Relaxed surfaces of In4As3Se (I-42m)

Miller indices refer to the conventional cell with roughly a = 6.3 Å, c = 12.6 Å. A slab's termination, or an adsorbate's site, needn't be the most stable one. Unless it was free, the lattice is the bulk crystal's, which may come from another functional.

A (112) slab with N added as an adsorbate (12 As, 16 In, 1 N and 4 Se atoms), relaxed in RPBE with the first 21 atoms held:
33
Lattice="9.0052 0 0 0 15.59 0 0 0 21.6909" pbc="T T F"
In 6.599 4.065 6.724
In 2.454 4.176 6.743
In 4.607 7.584 6.709
As 4.486 2.439 6.825
As 7.065 6.636 6.825
As 2.086 6.791 6.828
As 4.951 10.379 6.816
In 7.277 11.731 6.839
In 4.126 12.998 6.755
As 6.467 14.24 6.836
Se 0.048 2.761 6.909
Se 0.873 11.284 6.858
As 1.597 13.654 6.856
In 4.503 2.53 9.592
In 2.187 6.535 9.595
In 6.818 6.535 9.595
In 4.503 10.325 9.592
In 2.187 14.33 9.595
In 6.818 14.33 9.595
In 0 2.605 9.698
In 0 10.4 9.698
Se 4.477 5.195 10.527
As 2.271 9.108 10.52
As 6.701 1.322 10.637
As 6.758 9.128 10.623
Se 4.423 13.013 10.558
As 2.303 1.336 10.662
As 0.048 5.179 10.71
N 0.463 11.915 11.166
As 8.984 13.644 11.189
In 4.648 0.147 12.463
In 2.158 4.003 12.454
In 1.804 10.958 12.812

A (112) slab (12 As, 16 In and 4 Se atoms), relaxed in RPBE with the first 21 atoms held:
32
Lattice="9.0052 0 0 0 15.59 0 0 0 21.6909" pbc="T T F"
In 6.599 4.065 6.724
In 2.454 4.176 6.743
In 4.607 7.584 6.709
As 4.486 2.439 6.825
As 7.065 6.636 6.825
As 2.086 6.791 6.828
As 4.951 10.379 6.816
In 7.277 11.731 6.839
In 4.126 12.998 6.755
As 6.467 14.24 6.836
Se 0.048 2.761 6.909
Se 0.873 11.284 6.858
As 1.597 13.654 6.856
In 4.503 2.53 9.592
In 2.187 6.535 9.595
In 6.818 6.535 9.595
In 4.503 10.325 9.592
In 2.187 14.33 9.595
In 6.818 14.33 9.595
In 0 2.605 9.698
In 0 10.4 9.698
Se 4.469 5.17 10.548
As 6.769 9.1 10.645
As 2.264 9.16 10.633
Se 4.464 13.027 10.622
As 2.288 1.305 10.651
As 6.719 1.291 10.657
As 0.048 5.176 10.711
As 0.017 12.984 10.748
In 4.64 0.099 12.468
In 2.119 3.985 12.484
In 1.984 11.533 12.544

A (001) slab (18 As, 24 In and 6 Se atoms), relaxed in r2SCAN+rVV10 with the first 24 atoms held:
48
Lattice="8.7409 0 0 0 8.7409 0 0 0 31.2961" pbc="T T F"
Se 0 0 11.766
As 4.37 0 11.766
As 0 4.37 11.766
Se 4.37 4.37 11.766
In 2.245 0 13.35
In 6.496 0 13.35
In 2.125 4.37 13.35
In 6.616 4.37 13.35
As 2.185 2.185 14.856
As 6.556 2.185 14.856
As 2.185 6.556 14.856
As 6.556 6.556 14.856
In 0 2.125 16.362
In 4.37 2.245 16.362
In 4.37 6.496 16.362
In 0 6.616 16.362
As 0 0 17.946
Se 4.37 0 17.946
Se 0 4.37 17.946
As 4.37 4.37 17.946
In 2.125 0 19.53
In 6.616 0 19.53
In 2.245 4.37 19.53
In 6.496 4.37 19.53
In 6.589 0 6.777
In 6.487 4.37 6.77
In 0.919 0 7.533
In 3.426 4.37 7.537
As 6.539 2.188 8.648
As 6.539 6.552 8.648
As 2.171 2.184 8.673
As 2.171 6.557 8.673
In 4.39 2.053 10.093
In 8.689 2.314 10.091
In 8.689 6.427 10.091
In 4.39 6.688 10.093
As 6.56 2.185 20.84
As 6.56 6.556 20.84
As 2.189 2.185 21.165
As 2.189 6.556 21.165
In 4.554 2.043 22.55
In 4.554 6.698 22.55
In 8.567 2.328 22.551
In 8.567 6.413 22.551
Se 7.816 0 23.845
Se 5.302 4.37 23.845
As 5.345 0 24.125
As 7.772 4.37 24.127

A (323) slab (21 As, 28 In and 7 Se atoms), relaxed in r2SCAN+rVV10 with the first 22 atoms held:
56
Lattice="11.5627 0 0 -4.9541 12.9006 0 0 0 25.2468" pbc="T T F"
As 1.653 10.997 10.559
In 3.302 1.992 10.826
As -2.477 12.372 10.955
In -0.801 3.451 11.148
Se 9.911 0.846 11.35
In 6.651 4.718 11.509
As 5.781 2.221 11.746
In 2.412 6.125 11.918
As 1.652 3.596 12.142
In -1.653 7.491 12.409
As 9.085 4.97 12.537
In 5.807 8.95 12.731
Se 4.956 6.345 12.933
In 1.696 10.217 13.091
As 0.826 7.72 13.329
In -2.543 11.624 13.501
As -3.303 9.094 13.724
In 9.909 0.089 13.991
As 4.13 10.469 14.12
In 5.806 1.548 14.314
Se 0.001 11.844 14.516
In 1.695 2.815 14.674
As 10.733 0.232 7.584
As 8.363 0.942 7.749
In -0.134 7.278 7.811
In 0.498 2.432 8.055
In 7.696 8.178 8.117
Se 3.167 2.666 8.214
In 8.387 3.484 8.334
As -0.812 4.551 8.71
In 4.112 5.109 8.734
As 6.694 5.435 8.937
In -0.861 10.953 8.961
As 2.369 6.93 9.372
Se -1.656 8.329 9.94
In 3.49 9.283 9.853
In 6.62 12.124 9.958
As 6.034 9.516 10.125
In 7.439 0.596 10.279
As 0.844 0.298 14.909
In 9.006 4.39 15.146
As 8.263 1.746 15.224
In 4.947 5.367 15.646
As 4.088 2.856 15.817
In 0.894 6.892 15.895
Se -0.023 4.357 16.013
In 8.273 8.09 16.178
In 4.037 9.325 16.626
As 7.37 5.675 16.694
In 0.364 10.343 16.812
As 3.272 6.87 17.021
In 3.62 12.875 17.128
In 6.395 12.234 17.16
As -0.925 8.223 17.372
Se 6.545 9.65 17.584
As 2.445 10.892 18.223

A (215) slab (18 As, 24 In and 6 Se atoms), relaxed in r2SCAN+rVV10 with the first 18 atoms held:
48
Lattice="11.5627 0 0 -3.303 11.0809 0 0 0 25.1744" pbc="T T F"
As -0.826 7.51 10.634
In 4.196 2.929 10.855
Se 1.652 3.94 11.095
In 3.261 10.427 11.283
As 4.129 0.369 11.555
In 5.757 6.89 11.852
As 3.304 7.88 12.016
In 8.261 3.394 12.23
As 5.781 4.309 12.477
In 7.5 10.809 12.698
Se 8.259 0.739 12.937
In -1.695 7.226 13.126
As 7.433 8.249 13.398
In 0.801 3.689 13.695
As 9.911 4.679 13.858
In 3.305 0.193 14.073
As 0.826 1.108 14.319
In 2.544 7.608 14.54
Se 0.018 10.286 7.517
As 2.345 6.66 7.811
In 6.857 9.683 7.84
In 2.297 9.282 7.984
As 4.735 3.089 8.252
In 9.43 6.409 8.314
In 4.689 5.695 8.428
In 7.141 2.225 8.803
As 4.309 10.722 8.857
Se 6.652 7.135 9.349
As 9.099 3.755 9.692
In -0.302 2.363 10.031
In -0.769 10.074 9.976
As 8.243 10.896 10.122
In 1.624 6.672 10.362
Se -0.063 8.633 14.757
In 4.866 3.906 14.976
As 2.449 5.034 15.198
In 7.177 0.419 15.652
As 4.748 1.427 15.882
In 6.315 8 15.874
As 3.884 8.924 16.327
In 10.864 0.498 16.406
In 9.05 4.332 16.392
Se 6.524 5.38 16.448
In -1.662 7.886 16.979
As 8.816 1.826 17.2
As 7.865 9.304 17.623
In 1.877 5.857 17.89
As -0.945 5.706 17.99

A (101) slab (9 As, 12 In and 3 Se atoms), relaxed in r2SCAN+rVV10 with the first 10 atoms held:
24
Lattice="6.1808 0 0 -3.0904 6.9096 0 0 0 30.2127" pbc="T T F"
In -1.588 4.89 11.987
Se 0 2.763 12.698
In 4.593 0.636 13.41
As 3.09 5.527 14.08
In 1.588 3.469 14.826
As 3.09 1.381 15.462
In -1.503 6.202 16.098
As 0 4.144 16.844
In 4.593 2.125 17.515
Se 3.09 6.908 18.226
Se -0.091 5.592 7.445
As 0.189 1.268 8.364
In -1.067 3.523 8.525
In 1.625 6.306 9.232
As 3.018 4.119 10.017
In 1.573 1.929 10.492
As 0.044 6.874 11.347
In 1.451 4.805 18.948
As 3.094 2.818 19.537
In 1.619 0.847 20.499
As 0.064 5.587 21.033
In 4.589 3.524 21.681
In 2.521 5.791 22.263
As 0.041 1.499 22.503

A (112) slab (18 As, 24 In and 6 Se atoms), relaxed in r2SCAN+rVV10 with the first 24 atoms held:
48
Lattice="7.5692 0 0 0 17.4818 0 0 0 25.0491" pbc="T T F"
In 1.229 2.125 10.742
In 5.112 4.37 10.738
In 1.229 6.616 10.742
In 1.229 10.866 10.742
In 5.112 13.111 10.738
In 1.229 15.357 10.742
In 5.042 0 10.836
In 5.042 8.741 10.836
As 2.522 0 11.657
As 6.307 2.185 11.657
Se 2.522 4.37 11.657
As 6.307 6.556 11.657
As 2.522 8.741 11.657
As 6.307 10.926 11.657
Se 2.522 13.111 11.657
As 6.307 15.297 11.657
In 2.588 0 14.307
In 6.275 2.245 14.311
In 6.275 6.496 14.311
In 2.588 8.741 14.307
In 6.275 10.986 14.311
In 6.275 15.237 14.311
In 2.519 4.37 14.405
In 2.519 13.111 14.405
As 1.12 2.018 8.107
In 3.696 2.351 8.055
In 0.031 4.427 8.057
As 4.954 4.625 8.116
As 1.531 6.576 8.125
In 7.557 8.741 8.106
As 1.524 10.916 8.129
As 4.933 12.856 8.121
In 0.013 13.054 8.057
In 3.683 15.136 8.06
As 1.104 15.466 8.108
Se 5.022 17.476 8.174
Se 5.023 8.796 8.252
Se 7.552 8.78 15.241
Se 7.554 17.458 15.168
As 3.796 2.148 15.317
As 3.792 6.605 15.333
As 0.022 13.081 15.347
As 3.795 15.314 15.335
As 0.012 4.373 15.351
As 3.756 10.902 15.368
In 4.886 0.057 17.117
In 4.874 8.565 17.167
In 1.25 11.118 17.168

A (211) slab (12 As, 16 In and 4 Se atoms), relaxed in r2SCAN+rVV10 with the first 12 atoms held:
32
Lattice="7.5692 0 0 -0.0013 11.5627 0 0 0 24.7457" pbc="T T F"
As 1.261 2.478 10.542
In 6.339 3.302 10.943
Se -0.001 9.911 11.216
In 4.978 10.761 11.563
As 6.307 5.781 11.891
In 3.815 6.651 12.181
As 5.046 1.652 12.565
In 2.525 2.411 12.875
As 3.783 9.085 13.239
In 1.292 9.909 13.641
Se 2.522 4.955 13.914
In 7.502 5.806 14.261
As 7.29 10.636 7.382
As 6.57 8.282 7.79
In 5.381 0.625 8.233
In 2.317 3.887 8.203
Se 5.24 3.161 8.511
In 4.167 8.271 8.849
As 3.52 10.75 9.307
In 1.026 0.093 9.511
As 2.572 6.426 9.83
In 0.064 7.411 10.117
As 1.35 0.806 14.624
In 6.408 1.651 14.851
As 0.14 8.223 15.281
In 5.225 9.093 15.556
As 6.535 4.062 16.005
In 4.378 5.487 15.982
Se 5.18 11.543 16.474
In 1.993 9.356 17.076
In 2.512 0.896 17.297
As 4.032 7.585 17.379

A (111) slab (15 As, 20 In and 5 Se atoms), relaxed in r2SCAN+rVV10 with the first 16 atoms held:
40
Lattice="8.7409 0 0 -4.3705 13.1099 0 0 0 24.139" pbc="T T F"
In 0 0.785 10.23
In 4.37 0.745 10.343
As 2.185 2.185 10.788
As 6.556 2.185 10.788
In -2.125 10.16 11.29
In 2.125 10.16 11.29
As 0 11.653 11.818
Se 4.37 11.653 11.818
In 4.37 6.611 12.29
In 0 6.571 12.403
As -2.185 8.011 12.849
As 2.185 8.011 12.849
In 2.125 2.876 13.351
In 6.616 2.876 13.351
As 0 4.369 13.879
Se 4.37 4.369 13.879
As 0 0.24 7.604
In 0 7.451 7.571
Se 0 13.035 7.759
In -2.359 11.729 7.988
In 2.359 11.729 7.988
As -2.03 9.299 8.743
As 2.03 9.299 8.743
In 2.131 4.243 8.86
In 6.61 4.243 8.86
In 4.37 8.155 8.937
As 4.37 5.702 9.789
Se 0 5.802 9.899
In 0 12.634 14.354
In 4.37 12.627 14.577
As 2.218 0.896 15.048
As 6.523 0.896 15.048
In -2.292 9.026 15.35
In 2.292 9.026 15.35
Se 0 10.362 15.789
In 0 5.886 16.008
In 4.37 6.007 16.082
As 4.37 10.467 16.074
As -2.148 6.915 17.04
As 2.148 6.915 17.04

A (213) slab (15 As, 20 In and 5 Se atoms), relaxed in r2SCAN+rVV10 with the first 14 atoms held:
40
Lattice="7.5692 0 0 2.5235 13.5883 0 0 0 25.5359" pbc="T T F"
As 5.046 11.714 10.906
In 5.112 2.584 11.167
As 6.307 0.234 11.48
In 1.229 4.75 11.761
Se 2.522 2.343 12.054
In 5.042 6.776 12.409
As 6.307 4.452 12.627
In 8.798 8.851 12.877
As 2.522 6.56 13.201
In 5.112 11.018 13.463
As 6.307 8.669 13.775
In 8.798 13.184 14.056
Se 2.522 10.777 14.349
In 2.519 1.621 14.705
Se 7.575 12.645 7.595
In 3.7 5.806 7.723
As 1.203 0.903 7.937
In 3.798 1.23 8.035
In 7.467 7.7 8.182
In 7.73 3.229 8.483
As 5.075 3.411 8.665
As 1.301 5.415 9.227
Se 4.994 7.521 9.846
In 7.638 11.898 10.039
In 3.619 9.697 10.119
As 8.642 9.453 10.273
In 1.195 0.401 10.511
As 6.306 12.864 14.893
In 6.081 3.751 15.204
As 7.537 1.429 15.46
In 2.601 5.737 15.757
As 3.707 3.371 16.25
In 6.222 7.874 16.376
Se 7.562 5.539 16.507
In 2.541 9.67 17.055
In 6.11 11.513 17.176
As 3.817 7.422 17.359
In 9.744 13.284 17.503
As 7.612 9.547 17.923
As 3.848 11.536 18.475

A (102) slab (15 As, 20 In and 5 Se atoms), relaxed in r2SCAN+rVV10:
40
Lattice="6.1808 0 0 0 17.4807 0 0 0 23.1952" pbc="T T F"
In 4.281 6.641 6.654
As 0.072 8.711 7.046
As 0.106 13.136 7.092
As 0.093 17.435 7.088
Se 6.151 4.329 7.304
In 5.144 10.879 7.769
In 4.975 15.274 7.802
In 5.018 2.091 7.857
In 1.533 0 9.305
As 3.074 6.608 9.28
In 1.275 8.543 9.323
In 1.495 4.523 9.423
In 1.412 13.104 9.385
As 2.962 2.23 9.458
Se 3.006 10.894 9.454
As 2.985 15.271 9.497
In 4.518 6.589 11.46
Se 6.136 -0.001 11.598
In 4.558 2.286 11.569
As 6.127 4.424 11.595
As 6.089 8.739 11.598
As 6.127 13.054 11.6
In 4.558 15.193 11.626
In 4.518 10.89 11.736
As 2.985 2.207 13.698
Se 3.006 6.585 13.741
As 2.962 15.248 13.737
In 1.412 4.374 13.81
In 1.495 12.955 13.772
In 1.275 8.935 13.872
As 3.074 10.871 13.915
In 1.533 17.479 13.89
In 5.018 15.387 15.338
In 4.975 2.204 15.393
In 5.144 6.599 15.426
Se 6.151 13.15 15.891
As 0.093 0.043 16.107
As 0.106 4.343 16.103
As 0.072 8.767 16.149
In 4.281 10.837 16.541

A (101) slab (18 As, 24 In and 6 Se atoms), relaxed in r2SCAN+rVV10 with the first 22 atoms held:
48
Lattice="7.5692 0 0 -2.5222 11.2843 0 0 0 30.9243" pbc="T T F"
In 0.066 5.095 11.987
In 2.589 10.737 11.987
Se 5.046 4.514 12.698
Se 0 10.156 12.698
In 1.229 1.189 13.41
In 3.753 6.832 13.41
As 6.307 0.565 14.08
As 1.261 6.207 14.08
In 5.042 2.776 14.826
In -0.003 8.419 14.826
As 2.522 2.257 15.462
As 5.046 7.899 15.462
In 1.229 4.482 16.098
In 3.753 10.124 16.098
As 6.307 3.95 16.844
As 1.261 9.592 16.844
In 2.588 0.582 17.515
In 5.112 6.224 17.515
Se 7.568 0.001 18.226
Se 2.522 5.643 18.226
In 6.275 2.318 18.938
In 1.229 7.96 18.938
Se 2.519 9.054 7.484
As 3.709 4.919 8.412
As -1.531 10.78 8.365
In 6.361 4.619 8.631
In 1.047 10.812 8.555
In -0.066 1.855 9.156
In 2.585 7.174 9.266
As -0.02 6.726 9.901
As 5.007 1.184 10.031
In -1.394 9.038 10.397
In 3.603 3.386 10.502
As 3.756 8.441 11.347
As 1.189 2.801 11.371
As 3.794 1.645 19.566
As -1.236 7.282 19.563
In 2.542 3.814 20.434
In 5.227 9.493 20.507
As 2.597 9.054 20.914
As -0.025 3.31 21.003
In 6.202 5.549 21.62
In 3.858 0.074 21.797
In 6.774 1.024 22.33
In 2.248 6.876 22.359
As 3.812 4.828 22.5
As -1.205 10.66 22.556
Se -0.029 6.79 23.45

A (215) slab (18 As, 24 In and 6 Se atoms), relaxed in r2SCAN+rVV10 with the first 18 atoms held:
48
Lattice="11.5627 0 0 -3.303 11.0809 0 0 0 25.2069" pbc="T T F"
Se 1.651 2.217 10.666
In 3.26 8.704 10.855
As 0.826 9.727 11.127
In 5.756 5.166 11.424
As 3.303 6.157 11.588
In 8.26 1.671 11.802
As 5.781 2.586 12.048
In 7.499 9.086 12.27
Se 4.955 10.097 12.509
In 9.867 5.503 12.698
As 7.432 6.526 12.97
In 0.8 1.965 13.267
As 9.91 2.956 13.43
In 0.001 9.551 13.644
As -2.478 10.466 13.891
In 2.543 5.885 14.112
Se -0.001 6.896 14.352
In 4.911 2.302 14.54
As 2.091 4.758 7.327
As 4.893 1.235 7.892
In 4.33 3.776 7.87
In 9.207 4.398 7.992
In 0.316 1.179 8.213
As 3.924 8.932 8.31
In 7.353 0.499 8.516
Se 6.468 5.417 8.873
In 6.292 8.094 8.909
As 9.292 1.929 9.398
As 8.286 9.561 9.748
In 1.691 4.937 9.833
In -1.077 8.179 10.114
As -0.874 5.616 10.198
In 4.141 1.244 10.411
As 2.462 3.331 14.783
In 4.07 9.724 15.187
As 1.599 10.813 15.328
In 6.402 6.385 15.462
In 8.977 2.617 15.929
As 3.919 7.185 15.918
Se 6.52 3.723 16.096
In 7.87 10.129 16.293
In -1.376 6.509 16.706
As 8.838 0.125 16.788
In 0.963 2.818 16.865
As 7.924 7.641 17.234
In -0.07 9.554 17.205
As -1.124 4.076 17.714
Se 1.355 0.443 17.844

A (323) slab (21 As, 28 In and 7 Se atoms), relaxed in r2SCAN+rVV10 with the first 22 atoms held:
56
Lattice="11.5627 0 0 -4.9541 12.9006 0 0 0 26.0165" pbc="T T F"
As 5.781 2.221 10.933
In 2.412 6.125 11.105
As 1.652 3.596 11.329
In -1.653 7.491 11.596
As 9.085 4.97 11.724
In 5.807 8.95 11.918
Se 4.956 6.345 12.12
In 1.696 10.217 12.278
As 0.826 7.72 12.516
In -2.543 11.624 12.688
As -3.303 9.094 12.911
In 9.909 0.089 13.178
As 4.13 10.469 13.307
In 5.806 1.548 13.501
Se 0.001 11.844 13.703
In 1.695 2.815 13.861
As 0.826 0.318 14.098
In 9.019 4.222 14.27
As 8.259 1.692 14.494
In 4.954 5.587 14.761
As 4.129 3.067 14.89
In 0.851 7.047 15.084
Se 3.441 2.79 7.553
In 4.24 5.153 8.085
As 6.842 5.344 8.16
As 2.211 6.722 8.521
In 6.499 12.6 8.518
In 7.165 7.818 8.772
In 7.445 1.008 8.885
Se -1.74 8.229 8.997
In 3.222 9.024 9.054
As 5.702 9.839 9.395
In -0.861 10.682 9.508
As 1.698 11.082 9.754
In 3.351 2.013 10.01
As -2.635 12.437 10.149
In -0.826 3.42 10.213
Se 9.865 0.867 10.651
In 6.66 4.666 10.735
Se -0.036 4.368 15.246
In 8.337 8.116 15.445
As 7.401 5.664 15.786
In 4.019 9.625 15.852
As 3.289 7.091 16.081
In -0.014 10.851 16.365
As -0.847 8.335 16.602
In -4.058 12.269 16.638
In 8.593 0.299 16.697
Se 6.585 9.771 16.692
In 3.452 2.014 17.241
As 2.428 11.051 17.406
In 0.274 2.905 17.65
As -1.665 12.381 17.769
As 10.674 0.69 18.173
In 2.023 6.675 18.618
As 2.34 3.832 18.749
